Relaxed surfaces of Mo2Ni (I4/mmm)

Miller indices refer to the conventional cell with roughly a = 2.6 Å, c = 12.2 Å. A slab's termination, or an adsorbate's site, needn't be the most stable one. Unless it was free, the lattice is the bulk crystal's, which may come from another functional.

A (001) slab (8 Mo and 4 Ni atoms), relaxed in r2SCAN with the first 6 atoms held:
12
Lattice="2.6149 0 0 0 5.2298 0 0 0 24.8565" pbc="T T F"
Ni 0 0.009 6.183
Ni 2.614 2.624 6.183
Mo 1.305 1.317 7.909
Mo 1.31 3.932 7.909
Mo 0 0 10.237
Mo 0 2.615 10.237
Ni 1.302 1.307 12.124
Ni 1.313 3.922 12.124
Mo 0.036 0.019 14.032
Mo 2.579 2.633 14.032
Mo 0.921 1.06 16.265
Mo 1.694 3.675 16.265

A (001) slab with C added as an adsorbate (1 C, 32 Mo and 16 Ni atoms), relaxed in r2SCAN with the first 24 atoms held:
49
Lattice="5.2298 5.2298 0 -5.2298 5.2298 0 0 0 24.8565" pbc="T T F"
Mo 0.923 1.063 6.095
Mo -3.538 3.678 6.095
Mo -0.923 3.678 6.095
Mo 1.692 3.678 6.095
Mo -1.692 6.293 6.095
Mo 0.923 6.293 6.095
Mo 3.538 6.293 6.095
Mo -0.923 8.908 6.095
Mo -0.046 2.633 8.328
Mo 2.569 2.633 8.328
Mo -5.184 5.248 8.328
Mo -2.569 5.248 8.328
Mo 0.046 5.248 8.328
Mo 2.661 5.248 8.328
Mo -0.046 7.863 8.328
Mo 2.569 7.863 8.328
Ni -1.307 1.307 10.237
Ni 1.307 1.307 10.237
Ni -3.922 3.922 10.237
Ni -1.307 3.922 10.237
Ni 1.307 3.922 10.237
Ni 3.922 3.922 10.237
Ni -1.307 6.537 10.237
Ni 1.307 6.537 10.237
Mo -2.568 2.617 12.113
Mo 0.048 2.615 12.128
Mo -2.658 5.234 12.109
Mo -0.042 5.228 12.129
Mo 2.569 5.233 12.127
Mo 5.184 5.23 12.112
Mo -2.572 7.849 12.127
Mo 0.044 7.842 12.11
Mo -3.897 3.935 14.363
Mo -1.329 6.554 14.44
Mo 3.899 6.556 14.441
Mo 1.287 1.326 14.459
Mo -1.281 3.94 14.461
Mo 1.329 3.935 14.462
Mo 1.284 6.543 14.463
Mo -1.288 9.17 14.452
Ni -0.011 2.613 16.187
Ni -0.017 5.259 16.189
Ni 2.633 5.255 16.186
Ni -2.594 7.843 16.184
Ni -2.636 2.659 16.271
Ni -5.203 5.216 16.267
Ni -2.643 5.219 16.27
Ni 0.028 7.889 16.267
C -3.921 3.937 16.707

A (001) slab with C added as an adsorbate (1 C, 32 Mo and 16 Ni atoms), relaxed in r2SCAN with the first 24 atoms held:
49
Lattice="5.2298 5.2298 0 -5.2298 5.2298 0 0 0 24.8565" pbc="T T F"
Ni 0 0.009 6.183
Ni -2.615 2.624 6.183
Ni 0 2.624 6.183
Ni 2.614 2.624 6.183
Ni -2.614 5.239 6.183
Ni 0 5.239 6.183
Ni 2.615 5.239 6.183
Ni 0 7.854 6.183
Mo -1.31 1.317 7.909
Mo 1.305 1.317 7.909
Mo -3.919 3.932 7.909
Mo -1.305 3.932 7.909
Mo 1.31 3.932 7.909
Mo 3.925 3.932 7.909
Mo -1.31 6.547 7.909
Mo 1.305 6.547 7.909
Mo 0 0 10.237
Mo -2.615 2.615 10.237
Mo 0 2.615 10.237
Mo 2.615 2.615 10.237
Mo -2.615 5.23 10.237
Mo 0 5.23 10.237
Mo 2.615 5.23 10.237
Mo 0 7.845 10.237
Ni 1.307 1.31 12.097
Ni -3.906 3.917 12.139
Ni -1.312 3.906 12.14
Ni 1.311 3.922 12.097
Ni -1.31 6.537 12.096
Ni 3.906 6.541 12.139
Ni 1.312 6.552 12.14
Ni -1.307 9.149 12.097
Mo 0 0.001 13.98
Mo 0.026 2.616 14.01
Mo 0.001 5.232 13.986
Mo 2.618 5.198 14.011
Mo -2.616 5.253 14.012
Mo -2.615 7.84 13.977
Mo -0.027 7.847 14.009
Mo 2.614 7.84 14.156
Mo -0.973 3.886 16.226
Mo -3.881 4.246 16.226
Mo 3.881 6.202 16.227
Mo 0.972 6.56 16.227
Mo 1.081 1.658 16.276
Mo 1.666 4.126 16.279
Mo -1.666 6.322 16.279
Mo -1.081 8.791 16.277
C 2.614 7.839 16.505

A (001) slab (32 Mo and 16 Ni atoms), relaxed in r2SCAN with the first 24 atoms held:
48
Lattice="5.2298 5.2298 0 -5.2298 5.2298 0 0 0 24.8565" pbc="T T F"
Ni 0 0.009 6.183
Ni -2.615 2.624 6.183
Ni 0 2.624 6.183
Ni 2.614 2.624 6.183
Ni -2.614 5.239 6.183
Ni 0 5.239 6.183
Ni 2.615 5.239 6.183
Ni 0 7.854 6.183
Mo -1.31 1.317 7.909
Mo 1.305 1.317 7.909
Mo -3.919 3.932 7.909
Mo -1.305 3.932 7.909
Mo 1.31 3.932 7.909
Mo 3.925 3.932 7.909
Mo -1.31 6.547 7.909
Mo 1.305 6.547 7.909
Mo 0 0 10.237
Mo -2.615 2.615 10.237
Mo 0 2.615 10.237
Mo 2.615 2.615 10.237
Mo -2.615 5.23 10.237
Mo 0 5.23 10.237
Mo 2.615 5.23 10.237
Mo 0 7.845 10.237
Ni 1.296 1.307 12.118
Ni -3.911 3.923 12.118
Ni -1.296 3.922 12.118
Ni 1.319 3.923 12.117
Ni -1.319 6.538 12.118
Ni 1.296 6.537 12.118
Ni 3.911 6.538 12.118
Ni -1.296 9.152 12.118
Mo 0.015 0.143 14.035
Mo -0.014 2.758 14.035
Mo -2.629 5.087 14.035
Mo 2.6 5.087 14.035
Mo 0.015 5.373 14.035
Mo -2.6 7.702 14.035
Mo 2.63 7.702 14.035
Mo -0.014 7.988 14.035
Mo 0.924 1.276 16.27
Mo -0.923 3.891 16.269
Mo -3.541 3.954 16.268
Mo 1.69 3.952 16.268
Mo 0.924 6.505 16.269
Mo -1.689 6.569 16.269
Mo 3.542 6.568 16.268
Mo -0.923 9.121 16.269

A (001) slab with O added as an adsorbate (32 Mo, 16 Ni and 1 O atoms), relaxed in r2SCAN with the first 24 atoms held:
49
Lattice="5.2298 5.2298 0 -5.2298 5.2298 0 0 0 24.8565" pbc="T T F"
Ni 0 0.009 6.183
Ni -2.615 2.624 6.183
Ni 0 2.624 6.183
Ni 2.614 2.624 6.183
Ni -2.614 5.239 6.183
Ni 0 5.239 6.183
Ni 2.615 5.239 6.183
Ni 0 7.854 6.183
Mo -1.31 1.317 7.909
Mo 1.305 1.317 7.909
Mo -3.919 3.932 7.909
Mo -1.305 3.932 7.909
Mo 1.31 3.932 7.909
Mo 3.925 3.932 7.909
Mo -1.31 6.547 7.909
Mo 1.305 6.547 7.909
Mo 0 0 10.237
Mo -2.615 2.615 10.237
Mo 0 2.615 10.237
Mo 2.615 2.615 10.237
Mo -2.615 5.23 10.237
Mo 0 5.23 10.237
Mo 2.615 5.23 10.237
Mo 0 7.845 10.237
Ni 1.298 1.308 12.114
Ni -3.924 3.93 12.123
Ni -1.3 3.922 12.116
Ni 1.318 3.921 12.116
Ni -1.313 6.539 12.115
Ni 1.299 6.533 12.124
Ni 3.921 6.528 12.126
Ni -1.295 9.156 12.12
Mo -0.004 2.605 14.027
Mo -2.632 2.655 14.001
Mo 2.607 2.651 14.016
Mo 0.023 5.223 14.021
Mo -2.602 5.285 14.023
Mo -0.029 7.847 14.033
Mo -5.218 5.233 14.055
Mo 2.631 5.271 14.057
Mo -3.453 3.639 16.202
Mo 1.717 3.641 16.231
Mo -0.902 3.671 16.226
Mo -1.737 6.264 16.249
Mo 0.922 1.063 16.297
Mo 0.868 6.289 16.257
Mo 3.422 6.349 16.307
Mo -0.884 8.902 16.29
O 4.767 5.316 17.434

A (001) slab (32 Mo and 16 Ni atoms), relaxed in r2SCAN with the first 24 atoms held:
48
Lattice="5.2298 5.2298 0 -5.2298 5.2298 0 0 0 24.8565" pbc="T T F"
Ni 0 0.009 6.183
Ni -2.615 2.624 6.183
Ni 0 2.624 6.183
Ni 2.614 2.624 6.183
Ni -2.614 5.239 6.183
Ni 0 5.239 6.183
Ni 2.615 5.239 6.183
Ni 0 7.854 6.183
Mo -1.31 1.317 7.909
Mo 1.305 1.317 7.909
Mo -3.919 3.932 7.909
Mo -1.305 3.932 7.909
Mo 1.31 3.932 7.909
Mo 3.925 3.932 7.909
Mo -1.31 6.547 7.909
Mo 1.305 6.547 7.909
Mo 0 0 10.237
Mo -2.615 2.615 10.237
Mo 0 2.615 10.237
Mo 2.615 2.615 10.237
Mo -2.615 5.23 10.237
Mo 0 5.23 10.237
Mo 2.615 5.23 10.237
Mo 0 7.845 10.237
Ni 1.303 1.307 12.12
Ni -3.918 3.922 12.12
Ni -1.304 3.922 12.12
Ni 1.312 3.922 12.121
Ni -1.312 6.537 12.12
Ni 1.303 6.537 12.119
Ni 3.918 6.537 12.12
Ni -1.303 9.152 12.12
Mo -0.031 2.64 14.027
Mo 2.584 2.63 14.026
Mo -2.585 5.246 14.027
Mo 2.645 5.246 14.027
Mo -5.199 5.254 14.027
Mo 0.031 5.254 14.027
Mo -0.032 7.869 14.027
Mo 2.585 7.86 14.027
Mo 0.914 1.056 16.255
Mo -3.529 3.671 16.255
Mo -0.916 3.672 16.254
Mo 1.701 3.673 16.254
Mo -1.702 6.286 16.255
Mo 0.914 6.286 16.255
Mo 3.528 6.287 16.255
Mo -0.916 8.901 16.254
